Relaxed structures: F-43m AlSb(110) on P21/m Zn3Mo2O9(001)

6 cells of AlSb(110) on 3 of Zn3Mo2O9(001), with [1-1-2] along [100]; the film is strained by +2.3% and −0.4% in the plane and −0.6% along its normal. The learned potential PET-MAD placed the film on the substrate, for up to three pairs of terminations. DFT then relaxed up to 6 Å on each side of the interface, with the rest of the substrate held and the rest of the film rigid, and the same atoms of each slab alone.

The interface (66 Al, 36 Mo, 162 O, 66 Sb and 54 Zn atoms), relaxed in r2SCAN+rVV10:
384
Lattice="0 7.7214 0 -21.2726 0 0 0 0 60.48" pbc="T T F"
O -15.956 3.381 7.901
O -8.866 3.381 7.901
O -1.775 3.381 7.901
O -19.502 4.559 7.976
O -12.411 4.559 7.976
O -5.32 4.559 7.976
Zn -17.729 3.959 8.057
Zn -14.183 3.959 8.058
Zn -10.638 3.959 8.057
Zn -7.092 3.959 8.058
Zn -3.547 3.959 8.057
Zn -0.001 3.959 8.058
O -15.961 0.161 9.027
O -8.87 0.161 9.027
O -1.779 0.161 9.027
Zn -15.956 2.074 9.331
Zn -8.865 2.074 9.331
Zn -1.774 2.074 9.331
O -20.941 2.291 9.33
O -18.06 2.291 9.332
O -13.85 2.291 9.33
O -10.969 2.291 9.332
O -6.759 2.291 9.33
O -3.878 2.291 9.332
O -17.398 5.458 9.543
O -14.515 5.463 9.537
O -10.307 5.458 9.543
O -7.424 5.463 9.537
O -3.216 5.458 9.543
O -0.333 5.463 9.537
Zn -19.503 5.648 9.579
Zn -12.412 5.648 9.579
Zn -5.321 5.648 9.579
O -19.5 7.57 9.734
O -12.41 7.57 9.734
O -5.319 7.57 9.734
Mo -15.957 6.405 9.97
Mo -8.867 6.405 9.97
Mo -1.776 6.405 9.97
Mo -19.501 1.564 10.072
Mo -12.41 1.564 10.072
Mo -5.319 1.564 10.072
O -15.956 2.199 11.298
O -8.865 2.199 11.298
O -1.774 2.199 11.298
O -19.499 5.049 11.459
O -12.408 5.049 11.459
O -5.317 5.049 11.459
O -15.956 6.798 11.68
O -8.865 6.798 11.68
O -1.774 6.798 11.68
O -19.501 1.802 11.806
O -12.41 1.802 11.806
O -5.319 1.802 11.806
Mo -15.955 2.426 13.032
Mo -8.864 2.426 13.032
Mo -1.773 2.426 13.032
Mo -19.5 5.428 13.169
Mo -12.409 5.428 13.169
Mo -5.318 5.428 13.169
O -15.955 4.16 13.326
O -8.864 4.16 13.326
O -1.773 4.16 13.326
Zn -15.955 6.088 13.5
Zn -8.864 6.088 13.5
Zn -1.773 6.088 13.5
O -20.932 6.386 13.609
O -18.067 6.386 13.609
O -13.842 6.386 13.609
O -10.976 6.386 13.609
O -6.751 6.386 13.609
O -3.886 6.386 13.609
Zn -19.5 1.994 13.735
Zn -12.409 1.994 13.735
Zn -5.318 1.994 13.735
O -17.387 1.674 13.774
O -14.523 1.674 13.774
O -10.296 1.674 13.774
O -7.432 1.674 13.774
O -3.205 1.674 13.774
O -0.341 1.674 13.774
O -19.5 3.917 14.078
O -12.409 3.917 14.078
O -5.318 3.917 14.078
O -15.955 7.024 15.21
O -8.864 7.024 15.21
O -1.773 7.024 15.21
Zn -17.727 0.067 15.256
Zn -14.182 0.067 15.256
Zn -10.636 0.067 15.256
Zn -7.091 0.067 15.256
Zn -3.545 0.067 15.256
Zn 0 0.067 15.256
O -19.5 0.83 15.302
O -12.409 0.83 15.302
O -5.318 0.83 15.302
O -15.955 3.938 16.434
O -8.864 3.938 16.434
O -1.773 3.938 16.434
O -20.932 6.18 16.737
O -18.068 6.18 16.737
O -13.841 6.18 16.737
O -10.977 6.18 16.737
O -6.75 6.18 16.737
O -3.886 6.18 16.737
Zn -15.955 5.861 16.777
Zn -8.864 5.861 16.777
Zn -1.773 5.861 16.777
O -17.387 1.468 16.902
O -14.522 1.468 16.902
O -10.296 1.468 16.902
O -7.431 1.468 16.902
O -3.205 1.468 16.902
O -0.34 1.468 16.902
Zn -19.5 1.767 17.012
Zn -12.409 1.767 17.012
Zn -5.318 1.767 17.012
O -19.5 3.695 17.186
O -12.409 3.695 17.186
O -5.318 3.695 17.186
Mo -15.955 2.427 17.343
Mo -8.864 2.427 17.343
Mo -1.773 2.427 17.343
Mo -19.5 5.428 17.479
Mo -12.409 5.428 17.479
Mo -5.318 5.428 17.479
O -15.955 5.999 18.713
O -8.864 5.999 18.713
O -1.773 5.999 18.713
O -19.5 1.165 18.869
O -12.409 1.165 18.869
O -5.318 1.165 18.869
O -15.955 2.796 19.061
O -8.864 2.796 19.061
O -1.773 2.796 19.061
O -19.5 5.683 19.217
O -12.409 5.683 19.217
O -5.318 5.683 19.217
Mo -15.955 6.253 20.451
Mo -8.864 6.253 20.451
Mo -1.773 6.253 20.451
Mo -19.5 1.534 20.588
Mo -12.409 1.534 20.588
Mo -5.318 1.534 20.588
O -15.955 0.266 20.744
O -8.864 0.266 20.744
O -1.773 0.266 20.744
Zn -15.955 2.194 20.918
Zn -8.864 2.194 20.918
Zn -1.773 2.194 20.918
O -20.932 2.492 21.028
O -18.067 2.492 21.028
O -13.842 2.492 21.028
O -10.976 2.492 21.028
O -6.751 2.492 21.028
O -3.886 2.492 21.028
O -17.387 5.502 21.193
O -14.523 5.502 21.193
O -10.296 5.502 21.193
O -7.432 5.502 21.193
O -3.205 5.502 21.193
O -0.341 5.502 21.193
Zn -19.5 5.821 21.153
Zn -12.409 5.821 21.153
Zn -5.318 5.821 21.153
O -19.5 0.023 21.496
O -12.409 0.023 21.496
O -5.318 0.023 21.496
O -15.955 3.13 22.628
O -8.864 3.13 22.628
O -1.773 3.13 22.628
Zn -17.727 3.894 22.674
Zn -14.182 3.894 22.674
Zn -10.636 3.894 22.674
Zn -7.091 3.894 22.674
Zn -3.545 3.894 22.674
Zn 0 3.894 22.674
O -19.5 4.658 22.721
O -12.409 4.658 22.721
O -5.318 4.658 22.721
O -15.955 0.044 23.853
O -8.864 0.044 23.853
O -1.773 0.044 23.853
O -6.698 2.201 24.006
Zn -1.758 1.912 24.106
O -13.732 2.393 24.063
O -17.373 5.308 24.144
Zn -15.961 1.953 24.173
O -21.024 2.243 24.198
O -3.725 2.331 24.204
O -10.271 5.3 24.216
O -7.426 5.372 24.231
Zn -8.815 2.026 24.265
O -5.149 7.521 24.275
O -12.42 7.586 24.323
O -10.876 2.298 24.392
O -3.123 5.319 24.428
O -0.277 5.336 24.381
Zn -19.459 5.595 24.441
Zn -5.269 5.631 24.39
Zn -12.382 5.654 24.398
O -18.095 2.211 24.515
O -14.526 5.354 24.58
Mo -5.23 1.489 24.709
Mo -8.867 6.242 24.747
Mo -16.037 6.273 24.798
Mo -1.707 6.294 24.839
O -19.561 7.525 24.761
Mo -12.411 1.523 24.871
Mo -19.641 1.529 25.095
O -19.374 4.277 25.94
O -5.43 4.507 25.891
O -15.462 1.721 26.033
O -8.499 3.103 26.028
O -11.964 5.597 26.303
O -5.311 1.494 26.434
O -16.494 6.535 26.479
O -8.881 6.528 26.494
O -1.613 6.819 26.513
O -12.626 1.524 26.615
O -20.089 1.663 26.806
O -4.081 6.873 27.068
O -2.394 1.573 27.184
O -0.577 4.171 27.411
Mo -16.27 2.116 27.535
O -16.618 3.832 27.498
Mo -20.174 4.694 27.463
O -20.112 6.43 27.507
Mo -5.35 4.724 27.643
O -17.722 1.156 27.667
Mo -8.634 2.712 27.739
O -10.276 2.164 27.829
O -14.248 6.54 27.78
Mo -12.785 5.594 27.851
Mo -2.98 0.102 27.968
O -6.396 3.301 28.041
O -3.63 4.333 27.952
O -6.319 6.206 27.997
O -7.776 1.136 28.086
O -13.246 3.933 28.174
Zn -16.012 5.66 28.189
Zn -19.47 0.505 28.282
Zn -5.886 1.358 28.262
Zn -2.059 3.298 28.316
Zn -8.16 6.858 28.274
Zn -12.184 2.242 28.364
O -15.305 1.709 29.007
O -8.681 4.022 29.025
O -19.362 4.117 28.996
O -4.278 0.951 29.193
O -11.773 6.254 29.194
O -1.969 6.982 29.221
Al -8.021 4.488 30.645
Al -18.785 4.754 30.571
Sb -16.117 4.785 30.621
Sb -19.687 7.301 30.647
Al -4.231 1.971 30.75
Al -15.043 2.265 30.675
Sb -1.629 2.344 30.695
Sb -5.377 4.411 30.694
Sb -8.863 6.999 30.743
Al -1.065 7.456 30.695
Sb -12.447 1.799 30.83
Al -11.477 7.032 30.76
Sb -16.087 0.869 32.719
Sb -5.328 0.637 32.774
Al -7.976 0.737 32.774
Al -18.75 0.888 32.779
Sb -8.939 3.229 32.791
Al -11.575 3.277 32.847
Sb -19.559 3.447 32.773
Sb -12.528 5.787 32.827
Al -4.572 5.785 32.791
Sb -1.914 6.042 32.797
Al -15.188 6.052 32.771
Al -0.921 3.578 32.887
Al -4.524 2.045 34.917
Al -15.184 2.109 34.925
Sb -1.854 2.124 34.93
Al -8.062 4.618 34.915
Sb -16.028 4.685 34.92
Al -11.601 7.189 34.925
Sb -8.923 7.179 34.926
Sb -19.593 7.254 34.926
Sb -12.514 2.009 34.974
Sb -5.402 4.584 34.993
Al -18.687 4.708 34.954
Al -0.993 7.295 34.956
Al -18.705 0.802 37.099
Sb -16.033 0.784 37.1
Al -8.069 0.802 37.099
Sb -5.397 0.784 37.1
Sb -19.578 3.358 37.1
Al -11.614 3.376 37.099
Sb -8.942 3.358 37.1
Al -0.978 3.376 37.099
Sb -12.488 5.932 37.1
Sb -1.851 5.932 37.1
Al -15.16 5.95 37.099
Al -4.523 5.95 37.099
Al -15.16 2.089 39.266
Sb -12.488 2.071 39.267
Al -4.523 2.089 39.266
Sb -1.851 2.071 39.267
Sb -16.033 4.645 39.267
Sb -5.397 4.645 39.267
Al -18.705 4.663 39.266
Al -8.069 4.663 39.266
Sb -19.578 7.219 39.267
Al -11.614 7.237 39.266
Sb -8.942 7.219 39.267
Al -0.978 7.237 39.266
Al -18.705 0.802 41.434
Sb -16.033 0.784 41.435
Al -8.069 0.802 41.434
Sb -5.397 0.784 41.435
Sb -19.578 3.358 41.435
Al -11.614 3.376 41.434
Sb -8.942 3.358 41.435
Al -0.978 3.376 41.434
Sb -12.488 5.932 41.435
Sb -1.851 5.932 41.435
Al -15.16 5.95 41.434
Al -4.523 5.95 41.434
Al -15.16 2.089 43.601
Sb -12.488 2.071 43.602
Al -4.523 2.089 43.601
Sb -1.851 2.071 43.602
Sb -16.033 4.645 43.602
Sb -5.397 4.645 43.602
Al -18.705 4.663 43.601
Al -8.069 4.663 43.601
Sb -19.578 7.219 43.602
Al -11.614 7.237 43.601
Sb -8.942 7.219 43.602
Al -0.978 7.237 43.601
Al -18.705 0.802 45.769
Sb -16.033 0.784 45.769
Al -8.069 0.802 45.769
Sb -5.397 0.784 45.769
Sb -19.578 3.358 45.769
Al -11.614 3.376 45.769
Sb -8.942 3.358 45.769
Al -0.978 3.376 45.769
Sb -12.488 5.932 45.769
Sb -1.851 5.932 45.769
Al -15.16 5.95 45.769
Al -4.523 5.95 45.769
Al -15.152 2.105 47.919
Al -4.516 2.105 47.919
Al -18.698 4.679 47.919
Al -8.061 4.679 47.919
Al -11.607 7.253 47.919
Al -0.971 7.253 47.919
Sb -12.472 2.093 47.955
Sb -1.836 2.093 47.955
Sb -16.018 4.667 47.955
Sb -5.381 4.667 47.955
Sb -19.563 7.241 47.955
Sb -8.927 7.241 47.955
Sb -16.046 0.765 50.07
Sb -5.409 0.765 50.07
Sb -19.591 3.338 50.07
Sb -8.955 3.338 50.07
Sb -12.5 5.912 50.07
Sb -1.864 5.912 50.07
Al -18.721 0.784 50.19
Al -8.084 0.784 50.19
Al -11.63 3.358 50.19
Al -0.994 3.358 50.19
Al -15.175 5.932 50.19
Al -4.539 5.932 50.19
Al -14.883 2.479 51.7
Al -4.247 2.479 51.7
Al -18.429 5.052 51.7
Al -7.792 5.052 51.7
Al -11.338 7.626 51.7
Al -0.701 7.626 51.7
Sb -12.377 2.211 52.491
Sb -1.741 2.211 52.491
Sb -15.923 4.785 52.491
Sb -5.286 4.785 52.491
Sb -19.468 7.359 52.491
Sb -8.832 7.359 52.491

The strained slab of F-43m AlSb(110) alone (66 Al and 66 Sb atoms), relaxed in r2SCAN+rVV10:
132
Lattice="0 7.7214 0 -21.2726 0 0 0 0 35.84" pbc="T T F"
Sb -19.355 0.058 6.864
Sb -8.717 0.056 6.864
Sb -12.263 2.63 6.867
Sb -1.628 2.631 6.867
Sb -15.81 5.205 6.865
Sb -5.173 5.202 6.866
Al -11.225 0.323 7.657
Al -0.589 0.324 7.657
Al -14.769 2.897 7.659
Al -4.134 2.894 7.655
Al -18.317 5.471 7.656
Al -7.679 5.469 7.656
Al -18.608 1.199 9.169
Al -7.971 1.2 9.168
Al -11.517 3.774 9.169
Al -0.88 3.773 9.169
Al -15.063 6.346 9.168
Al -4.428 6.345 9.168
Sb -15.933 1.181 9.289
Sb -5.295 1.18 9.286
Sb -19.478 3.754 9.286
Sb -8.841 3.756 9.287
Sb -12.387 6.329 9.287
Sb -1.753 6.327 9.287
Al -15.039 2.521 11.438
Sb -12.361 2.506 11.402
Al -4.403 2.519 11.437
Sb -1.725 2.505 11.401
Al -18.585 5.094 11.437
Sb -15.907 5.08 11.402
Al -7.949 5.094 11.438
Sb -5.271 5.079 11.402
Sb -19.452 7.653 11.402
Al -11.494 7.668 11.438
Sb -8.817 7.654 11.401
Al -0.858 7.667 11.437
Al -18.594 1.216 13.584
Sb -15.922 1.198 13.585
Al -7.958 1.216 13.584
Sb -5.285 1.198 13.585
Sb -19.467 3.772 13.585
Al -11.503 3.79 13.584
Sb -8.831 3.772 13.585
Al -0.867 3.79 13.584
Sb -12.376 6.346 13.585
Sb -1.74 6.346 13.585
Al -15.048 6.364 13.584
Al -4.412 6.364 13.584
Al -15.048 2.503 15.752
Sb -12.376 2.485 15.752
Al -4.412 2.503 15.752
Sb -1.74 2.485 15.752
Al -18.594 5.077 15.752
Sb -15.922 5.059 15.752
Al -7.958 5.077 15.752
Sb -5.285 5.059 15.752
Sb -19.467 7.633 15.752
Sb -8.831 7.633 15.752
Al -11.503 7.651 15.752
Al -0.867 7.651 15.752
Al -18.594 1.216 17.919
Sb -15.922 1.198 17.92
Al -7.958 1.216 17.919
Sb -5.285 1.198 17.92
Sb -19.467 3.772 17.92
Al -11.503 3.79 17.919
Sb -8.831 3.772 17.92
Al -0.867 3.79 17.919
Sb -12.376 6.346 17.92
Sb -1.74 6.346 17.92
Al -15.048 6.364 17.919
Al -4.412 6.364 17.919
Al -15.048 2.503 20.087
Sb -12.376 2.485 20.087
Al -4.412 2.503 20.087
Sb -1.74 2.485 20.087
Al -18.594 5.077 20.087
Sb -15.922 5.059 20.087
Al -7.958 5.077 20.087
Sb -5.285 5.059 20.087
Sb -19.467 7.633 20.087
Sb -8.831 7.633 20.087
Al -11.503 7.651 20.087
Al -0.867 7.651 20.087
Al -18.594 1.216 22.254
Sb -15.922 1.198 22.255
Al -7.958 1.216 22.254
Sb -5.285 1.198 22.255
Sb -19.467 3.772 22.255
Al -11.503 3.79 22.254
Sb -8.831 3.772 22.255
Al -0.867 3.79 22.254
Sb -12.376 6.346 22.255
Sb -1.74 6.346 22.255
Al -15.048 6.364 22.254
Al -4.412 6.364 22.254
Al -15.041 2.519 24.404
Sb -12.361 2.507 24.44
Al -4.405 2.519 24.404
Sb -1.725 2.507 24.44
Al -18.587 5.093 24.404
Sb -15.906 5.081 24.44
Al -7.95 5.093 24.404
Sb -5.27 5.081 24.44
Sb -19.452 7.654 24.44
Al -11.496 7.667 24.404
Sb -8.816 7.654 24.44
Al -0.859 7.667 24.404
Sb -15.934 1.179 26.555
Sb -5.298 1.179 26.555
Sb -19.48 3.752 26.555
Sb -8.844 3.752 26.555
Sb -12.389 6.326 26.555
Sb -1.753 6.326 26.555
Al -18.61 1.198 26.675
Al -7.973 1.198 26.675
Al -11.519 3.772 26.675
Al -0.882 3.772 26.675
Al -15.064 6.346 26.675
Al -4.428 6.346 26.675
Al -11.226 0.319 28.185
Al -0.59 0.319 28.185
Al -14.772 2.893 28.185
Al -4.136 2.893 28.185
Al -18.317 5.466 28.185
Al -7.681 5.466 28.185
Sb -19.357 0.051 28.976
Sb -8.721 0.051 28.976
Sb -12.266 2.625 28.976
Sb -1.63 2.625 28.976
Sb -15.812 5.199 28.976
Sb -5.175 5.199 28.976

The interface (66 Al, 36 Mo, 162 O, 66 Sb and 54 Zn atoms), relaxed in r2SCAN+rVV10:
384
Lattice="0 7.7214 0 -21.2726 0 0 0 0 60.48" pbc="T T F"
O -19.498 5.267 7.533
O -12.408 5.267 7.533
O -5.317 5.267 7.533
O -15.963 1.805 7.595
O -8.872 1.805 7.595
O -1.781 1.805 7.595
O -15.953 4.227 9.037
O -8.862 4.227 9.037
O -1.771 4.227 9.037
Mo -15.956 2.444 9.152
Mo -8.865 2.444 9.152
Mo -1.774 2.444 9.152
Mo -19.499 5.644 9.171
Mo -12.409 5.644 9.171
Mo -5.318 5.644 9.171
O -21.033 6.542 9.577
O -17.965 6.542 9.578
O -13.942 6.542 9.577
O -10.874 6.542 9.578
O -6.851 6.542 9.577
O -3.783 6.542 9.578
Zn -15.955 5.953 9.747
Zn -8.864 5.953 9.747
Zn -1.774 5.953 9.747
O -17.47 1.856 9.975
O -14.438 1.854 9.968
O -10.38 1.856 9.975
O -7.347 1.854 9.968
O -3.289 1.856 9.975
O -0.256 1.854 9.968
O -19.5 4.128 10.108
O -12.409 4.128 10.108
O -5.318 4.128 10.108
Zn -19.501 2.271 10.213
Zn -12.41 2.271 10.213
Zn -5.319 2.271 10.213
Zn -17.716 0.105 11.279
Zn -14.196 0.112 11.277
Zn -10.625 0.105 11.279
Zn -7.106 0.112 11.277
Zn -3.535 0.105 11.279
Zn -0.015 0.112 11.277
O -15.954 7.033 11.343
O -8.863 7.033 11.343
O -1.772 7.033 11.343
O -19.499 0.823 11.472
O -12.408 0.823 11.472
O -5.317 0.823 11.472
O -15.957 3.938 12.54
O -8.866 3.938 12.54
O -1.775 3.938 12.54
O -20.927 6.164 12.847
O -18.071 6.163 12.846
O -13.837 6.164 12.847
O -10.98 6.163 12.846
O -6.746 6.164 12.847
O -3.89 6.163 12.846
Zn -15.956 5.869 12.907
Zn -8.865 5.869 12.907
Zn -1.774 5.869 12.907
O -17.384 1.473 13.032
O -14.525 1.477 13.028
O -10.293 1.473 13.032
O -7.434 1.477 13.028
O -3.202 1.473 13.032
O -0.343 1.477 13.028
Zn -19.5 1.754 13.172
Zn -12.409 1.754 13.172
Zn -5.318 1.754 13.172
O -19.5 3.695 13.305
O -12.409 3.695 13.305
O -5.318 3.695 13.305
Mo -15.955 2.427 13.462
Mo -8.864 2.427 13.462
Mo -1.773 2.427 13.462
Mo -19.5 5.428 13.599
Mo -12.409 5.428 13.599
Mo -5.318 5.428 13.599
O -15.955 5.999 14.833
O -8.864 5.999 14.833
O -1.773 5.999 14.833
O -19.5 1.165 14.989
O -12.409 1.165 14.989
O -5.318 1.165 14.989
O -15.955 2.796 15.18
O -8.864 2.796 15.18
O -1.773 2.796 15.18
O -19.5 5.683 15.337
O -12.409 5.683 15.337
O -5.318 5.683 15.337
Mo -15.955 6.253 16.57
Mo -8.864 6.253 16.57
Mo -1.773 6.253 16.57
Mo -19.5 1.534 16.707
Mo -12.409 1.534 16.707
Mo -5.318 1.534 16.707
O -15.955 0.266 16.864
O -8.864 0.266 16.864
O -1.773 0.266 16.864
Zn -15.955 2.194 17.038
Zn -8.864 2.194 17.038
Zn -1.773 2.194 17.038
O -20.932 2.492 17.147
O -18.067 2.492 17.147
O -13.842 2.492 17.147
O -10.976 2.492 17.147
O -6.751 2.492 17.147
O -3.886 2.492 17.147
O -17.387 5.502 17.313
O -14.523 5.502 17.313
O -10.296 5.502 17.313
O -7.432 5.502 17.313
O -3.205 5.502 17.313
O -0.341 5.502 17.313
Zn -19.5 5.821 17.273
Zn -12.409 5.821 17.273
Zn -5.318 5.821 17.273
O -19.5 0.023 17.616
O -12.409 0.023 17.616
O -5.318 0.023 17.616
O -15.955 3.13 18.748
O -8.864 3.13 18.748
O -1.773 3.13 18.748
Zn -17.727 3.894 18.794
Zn -14.182 3.894 18.794
Zn -10.636 3.894 18.794
Zn -7.091 3.894 18.794
Zn -3.545 3.894 18.794
Zn 0 3.894 18.794
O -19.5 4.658 18.84
O -12.409 4.658 18.84
O -5.318 4.658 18.84
O -15.955 0.044 19.972
O -8.864 0.044 19.972
O -1.773 0.044 19.972
Zn -15.955 1.967 20.315
Zn -8.864 1.967 20.315
Zn -1.773 1.967 20.315
O -20.932 2.286 20.275
O -18.068 2.286 20.275
O -13.841 2.286 20.275
O -10.977 2.286 20.275
O -6.75 2.286 20.275
O -3.886 2.286 20.275
O -17.387 5.296 20.44
O -14.522 5.296 20.44
O -10.296 5.296 20.44
O -7.431 5.296 20.44
O -3.205 5.296 20.44
O -0.34 5.296 20.44
Zn -19.5 5.594 20.55
Zn -12.409 5.594 20.55
Zn -5.318 5.594 20.55
O -19.5 7.522 20.724
O -12.409 7.522 20.724
O -5.318 7.522 20.724
Mo -15.955 6.254 20.881
Mo -8.864 6.254 20.881
Mo -1.773 6.254 20.881
Mo -19.5 1.534 21.018
Mo -12.409 1.534 21.018
Mo -5.318 1.534 21.018
O -15.955 2.105 22.251
O -8.864 2.105 22.251
O -1.773 2.105 22.251
O -19.5 4.992 22.408
O -12.409 4.992 22.408
O -5.318 4.992 22.408
O -15.955 6.623 22.599
O -8.864 6.623 22.599
O -1.773 6.623 22.599
O -19.5 1.789 22.755
O -12.409 1.789 22.755
O -5.318 1.789 22.755
Mo -15.955 2.359 23.989
Mo -8.864 2.359 23.989
Mo -1.773 2.359 23.989
O -1.865 4.119 23.974
Mo -19.5 5.361 24.126
Mo -12.409 5.361 24.126
Mo -5.318 5.361 24.126
O -15.908 4.084 24.302
O -8.866 4.09 24.28
Zn -15.919 6.009 24.434
Zn -1.827 5.984 24.399
Zn -8.85 6.03 24.508
O -20.954 6.283 24.515
O -18.047 6.319 24.499
O -13.816 6.366 24.546
O -3.912 6.361 24.537
O -0.291 1.565 24.627
O -10.967 6.292 24.585
O -6.763 6.291 24.603
O -3.204 1.539 24.675
O -17.387 1.627 24.749
O -14.542 1.574 24.743
O -10.31 1.627 24.735
O -7.422 1.626 24.719
Zn -12.442 1.929 24.724
Zn -5.269 1.928 24.734
Zn -19.498 1.903 24.771
O -19.478 3.854 25.034
O -12.463 3.858 25.038
O -5.263 3.857 25.031
Zn -0.071 0.014 26.053
O -1.757 6.877 26.136
Zn -17.776 7.533 26.114
Zn -3.541 0.019 26.219
Zn -10.625 0.106 26.186
Zn -7.077 0.082 26.2
O -15.969 6.813 26.192
O -8.858 7.061 26.201
Zn -14.181 7.668 26.194
O -19.551 0.556 26.253
O -1.594 3.239 26.345
O -12.412 0.818 26.352
O -5.32 0.816 26.36
Zn -1.741 5.374 27.339
O -8.897 4.156 27.393
O -20.932 5.465 27.433
O -3.848 5.974 27.406
O -19.298 3.01 27.582
O -16.088 3.582 27.579
O -18.072 5.687 27.577
O -13.939 6.003 27.57
O -11.024 6.218 27.621
O -6.741 6.196 27.737
O -17.447 0.944 27.792
O -3.15 1.425 27.786
O -7.494 1.635 27.796
Zn -15.997 5.564 27.767
O -14.535 1.191 27.869
O -10.295 1.636 27.897
Mo -1.721 2.462 27.925
O -5.448 3.622 27.919
Zn -8.827 6.12 27.946
O -0.314 1.341 27.983
O -12.345 3.684 28.012
Mo -19.469 4.683 28.03
Zn -19.583 1.119 28.204
Zn -12.376 1.722 28.154
Mo -16.078 1.952 28.246
Mo -5.27 5.319 28.228
Zn -5.303 1.592 28.25
Mo -8.866 2.624 28.252
Mo -12.437 5.398 28.279
O -1.914 4.103 28.748
O -19.534 4.536 29.809
O -16.22 1.986 30.012
O -8.756 3.13 29.979
O -5.051 5.51 29.997
O -12.458 5.788 30.026
Sb -9.105 6.844 30.646
Al -4.744 1.706 30.714
Sb -15.987 5.136 30.794
Sb -19.573 7.678 30.775
Sb -12.651 1.755 30.873
Sb -2.07 1.97 30.938
Al -8.347 4.338 31.235
Al -18.641 5.151 31.218
Al -11.752 6.938 31.213
Al -15.206 2.555 31.365
Sb -5.655 4.2 31.512
Al -0.842 7.498 31.485
Al -8.254 0.489 32.954
Sb -5.6 0.66 33.064
Al -18.801 1.046 33.111
Al -11.805 3.145 33.065
Al -1.094 3.267 33.061
Al -15.254 6.126 33.134
Sb -19.696 3.567 33.154
Sb -1.976 5.8 33.162
Sb -16.147 0.95 33.276
Sb -9.164 3.028 33.331
Al -4.647 5.891 33.293
Sb -12.625 5.719 33.35
Sb -19.714 7.296 35.24
Sb -12.649 1.973 35.326
Al -4.68 1.968 35.267
Sb -1.995 2.022 35.28
Al -8.225 4.537 35.338
Sb -16.191 4.715 35.275
Sb -9.067 7.092 35.274
Al -1.111 7.19 35.326
Al -15.309 2.161 35.438
Sb -5.551 4.525 35.387
Al -18.864 4.726 35.381
Al -11.732 7.154 35.377
Al -18.858 0.747 37.491
Sb -16.186 0.729 37.492
Al -8.222 0.747 37.491
Sb -5.55 0.729 37.492
Sb -19.731 3.303 37.492
Al -11.767 3.321 37.491
Sb -9.095 3.303 37.492
Al -1.131 3.321 37.491
Al -15.313 5.895 37.491
Sb -12.64 5.877 37.492
Al -4.676 5.895 37.491
Sb -2.004 5.877 37.492
Al -15.313 2.034 39.659
Sb -12.64 2.016 39.659
Al -4.676 2.034 39.659
Sb -2.004 2.016 39.659
Al -18.858 4.608 39.659
Sb -16.186 4.59 39.659
Al -8.222 4.608 39.659
Sb -5.55 4.59 39.659
Sb -19.731 7.163 39.659
Al -11.767 7.181 39.659
Sb -9.095 7.163 39.659
Al -1.131 7.181 39.659
Al -18.858 0.747 41.826
Sb -16.186 0.729 41.827
Al -8.222 0.747 41.826
Sb -5.55 0.729 41.827
Sb -19.731 3.303 41.827
Al -11.767 3.321 41.826
Sb -9.095 3.303 41.827
Al -1.131 3.321 41.826
Al -15.313 5.895 41.826
Sb -12.64 5.877 41.827
Al -4.676 5.895 41.826
Sb -2.004 5.877 41.827
Al -15.313 2.034 43.994
Sb -12.64 2.016 43.994
Al -4.676 2.034 43.994
Sb -2.004 2.016 43.994
Al -18.858 4.608 43.994
Sb -16.186 4.59 43.994
Al -8.222 4.608 43.994
Sb -5.55 4.59 43.994
Sb -19.731 7.163 43.994
Al -11.767 7.181 43.994
Sb -9.095 7.163 43.994
Al -1.131 7.181 43.994
Al -18.858 0.747 46.161
Sb -16.186 0.729 46.162
Al -8.222 0.747 46.161
Sb -5.55 0.729 46.162
Sb -19.731 3.303 46.162
Al -11.767 3.321 46.161
Sb -9.095 3.303 46.162
Al -1.131 3.321 46.161
Al -15.313 5.895 46.161
Sb -12.64 5.877 46.162
Al -4.676 5.895 46.161
Sb -2.004 5.877 46.162
Al -15.305 2.05 48.311
Sb -12.625 2.038 48.347
Al -4.669 2.05 48.311
Sb -1.989 2.038 48.347
Al -18.851 4.623 48.311
Sb -16.171 4.611 48.347
Al -8.214 4.623 48.311
Sb -5.534 4.611 48.347
Sb -19.716 7.185 48.347
Al -11.76 7.197 48.311
Sb -9.08 7.185 48.347
Al -1.123 7.197 48.311
Sb -16.198 0.709 50.462
Sb -5.562 0.709 50.462
Sb -19.744 3.283 50.462
Sb -9.108 3.283 50.462
Sb -12.653 5.857 50.462
Sb -2.017 5.857 50.462
Al -18.874 0.729 50.582
Al -8.237 0.729 50.582
Al -11.783 3.303 50.582
Al -1.146 3.303 50.582
Al -15.328 5.876 50.582
Al -4.692 5.876 50.582
Al -15.036 2.423 52.092
Al -4.4 2.423 52.092
Al -18.581 4.997 52.092
Al -7.945 4.997 52.092
Al -11.491 7.571 52.092
Al -0.854 7.571 52.092
Sb -12.53 2.156 52.883
Sb -1.894 2.156 52.883
Sb -16.076 4.73 52.883
Sb -5.439 4.73 52.883
Sb -19.621 7.303 52.883
Sb -8.985 7.303 52.883
